Relaxed point defects in TeZnSeMg (P3m1)

Each is one defect in a periodic cell, named by the atoms that it adds and removes. Nearby atoms may have rearranged, and its site needn't be the most stable one. Unless it was free, the lattice is the bulk crystal's, which may come from another functional.

One interstitial H atom (HMg21Se21Te21Zn21, charge +1), loosely relaxed in r2SCAN:
85
Lattice="8.5491 7.4038 0 10.6864 -3.7019 0 4.2746 0 -20.8602" pbc="T T T"
Te 8.539 -0.007 -20.818
Te 12.779 0.029 -20.82
Te 17.102 0.019 -20.819
Te 10.665 3.711 -20.808
Te 14.948 3.705 -20.8
Te 19.22 3.703 -20.802
Te 12.807 7.386 -20.809
Zn 14.949 -1.216 -20.066
Zn 10.667 -1.234 -19.889
Zn 8.54 2.456 -19.931
Zn 12.806 2.504 -19.891
Zn 17.082 2.489 -19.885
Zn 21.349 2.475 -19.884
Zn 14.964 6.184 -19.914
Te 14.631 -1.045 -17.359
Te 8.571 2.511 -17.259
Te 10.621 -1.205 -17.237
Te 12.774 2.532 -17.235
Te 17.098 2.456 -17.23
Te 21.346 2.478 -17.23
Te 14.937 6.127 -17.246
H 16.034 -1.744 -16.705
Zn 12.67 -2.504 -16.263
Zn 10.69 1.259 -16.292
Zn 19.226 1.261 -16.263
Zn 14.914 1.404 -16.266
Zn 17.085 4.911 -16.294
Zn 12.776 4.983 -16.261
Zn 6.911 0.95 -16.089
Te 12.814 -2.457 -13.655
Te 10.664 1.237 -13.661
Te 14.939 1.234 -13.655
Te 17.085 4.938 -13.66
Te 6.403 1.232 -13.588
Te 8.551 4.947 -13.647
Te 12.814 4.926 -13.644
Zn 4.237 -0.023 -12.725
Zn 8.561 -0.013 -12.692
Zn 12.797 0.014 -12.732
Zn 17.1 0.048 -12.738
Zn 10.678 3.703 -12.725
Zn 14.963 3.71 -12.721
Zn 19.226 3.721 -12.729
Se 4.262 0.004 -10.28
Se 8.543 -0.004 -10.256
Se 12.809 0.004 -10.285
Se 6.396 3.706 -10.29
Se 10.672 3.704 -10.278
Se 14.949 3.704 -10.277
Se 19.227 3.704 -10.281
Mg 6.397 -1.234 -9.485
Mg 10.684 -1.237 -9.483
Mg 14.945 -1.225 -9.498
Mg 8.535 2.475 -9.496
Mg 12.809 2.472 -9.497
Mg 17.089 2.473 -9.495
Mg 10.674 6.171 -9.491
Se 6.403 -1.234 -6.916
Se 10.682 -1.233 -6.915
Se 14.95 -1.23 -6.929
Se 8.54 2.472 -6.926
Se 12.816 2.471 -6.927
Se 17.095 2.47 -6.925
Se 10.681 6.17 -6.92
Mg 8.544 -2.467 -6.122
Mg 12.819 -2.468 -6.122
Mg 6.401 1.241 -6.134
Mg 10.679 1.24 -6.13
Mg 14.955 1.24 -6.133
Mg 8.544 4.938 -6.122
Mg 12.816 4.936 -6.119
Se 6.4 1.238 -3.553
Se 14.956 1.237 -3.551
Se 8.544 -2.47 -3.539
Se 12.818 -2.471 -3.54
Se 10.678 1.234 -3.546
Se 8.544 4.93 -3.541
Se 12.817 4.931 -3.538
Mg 4.27 -0.002 -2.778
Mg 8.535 0.005 -2.79
Mg 12.821 0.003 -2.786
Mg 6.403 3.705 -2.771
Mg 10.681 3.7 -2.762
Mg 14.955 3.702 -2.766
Mg 19.231 3.696 -2.774

One interstitial H atom (HMg21Se21Te21Zn21, atomic moments summing to 0.6 μB), loosely relaxed in r2SCAN:
85
Lattice="8.5491 7.4038 0 10.6864 -3.7019 0 4.2746 0 -20.8602" pbc="T T T"
Te 4.265 0.001 -20.789
Te 8.522 0.01 -20.804
Te 17.085 0.007 -20.798
Te 10.66 3.719 -20.8
Te 14.951 3.709 -20.792
Te 19.22 3.713 -20.789
Zn 14.894 -1.189 -20.019
Zn 10.658 -1.212 -19.873
Zn 8.536 2.474 -19.872
Zn 12.805 2.499 -19.879
Zn 17.084 2.478 -19.876
Zn 21.36 2.486 -19.875
Zn 14.962 6.179 -19.867
Te 14.475 -0.941 -17.447
Te 10.56 -1.222 -17.229
Te 17.126 2.42 -17.231
Te 8.591 2.47 -17.229
Te 21.352 2.505 -17.227
Te 12.782 2.56 -17.228
Te 14.965 6.117 -17.226
H 16.013 -1.898 -16.667
Zn 12.677 -2.451 -16.313
Zn 10.708 1.243 -16.315
Zn 19.263 1.217 -16.297
Zn 14.928 1.366 -16.31
Zn 17.055 4.872 -16.303
Zn 12.792 5.009 -16.298
Zn 6.658 1.083 -16.18
Te 12.84 -2.47 -13.678
Te 10.7 1.226 -13.664
Te 14.975 1.224 -13.674
Te 8.56 4.934 -13.655
Te 12.825 4.938 -13.656
Te 17.11 4.924 -13.654
Te 6.475 1.2 -13.572
Zn 12.837 0.002 -12.763
Zn 14.972 3.702 -12.75
Zn 4.294 0.005 -12.745
Zn 8.602 -0.027 -12.685
Zn 17.115 -0.003 -12.747
Zn 10.695 3.7 -12.747
Zn 19.255 3.708 -12.743
Se 4.27 0.002 -10.277
Se 12.828 0 -10.294
Se 6.41 3.708 -10.28
Se 10.683 3.7 -10.282
Se 14.955 3.703 -10.285
Se 19.239 3.698 -10.278
Se 8.571 -0.015 -10.231
Mg 6.408 -1.234 -9.498
Mg 10.71 -1.244 -9.48
Mg 14.958 -1.229 -9.506
Mg 8.546 2.47 -9.5
Mg 12.819 2.467 -9.505
Mg 17.094 2.475 -9.502
Mg 10.686 6.167 -9.497
Se 6.402 -1.235 -6.919
Se 10.687 -1.235 -6.906
Se 14.943 -1.226 -6.93
Se 8.542 2.474 -6.921
Se 12.817 2.473 -6.927
Se 17.092 2.47 -6.924
Se 10.679 6.17 -6.918
Mg 8.542 -2.467 -6.119
Mg 12.82 -2.469 -6.106
Mg 6.394 1.244 -6.142
Mg 10.681 1.241 -6.122
Mg 14.953 1.241 -6.122
Mg 8.541 4.941 -6.112
Mg 12.815 4.938 -6.112
Se 6.374 1.252 -3.571
Se 8.538 -2.468 -3.542
Se 12.807 -2.465 -3.53
Se 10.676 1.24 -3.545
Se 14.948 1.243 -3.543
Se 8.54 4.938 -3.533
Se 12.812 4.938 -3.534
Mg 8.512 0.02 -2.808
Mg 4.258 0.005 -2.747
Mg 12.814 0.007 -2.748
Mg 6.397 3.711 -2.748
Mg 10.676 3.705 -2.737
Mg 14.95 3.709 -2.74
Mg 19.222 3.703 -2.734
Te 8.466 0.049 -0.023
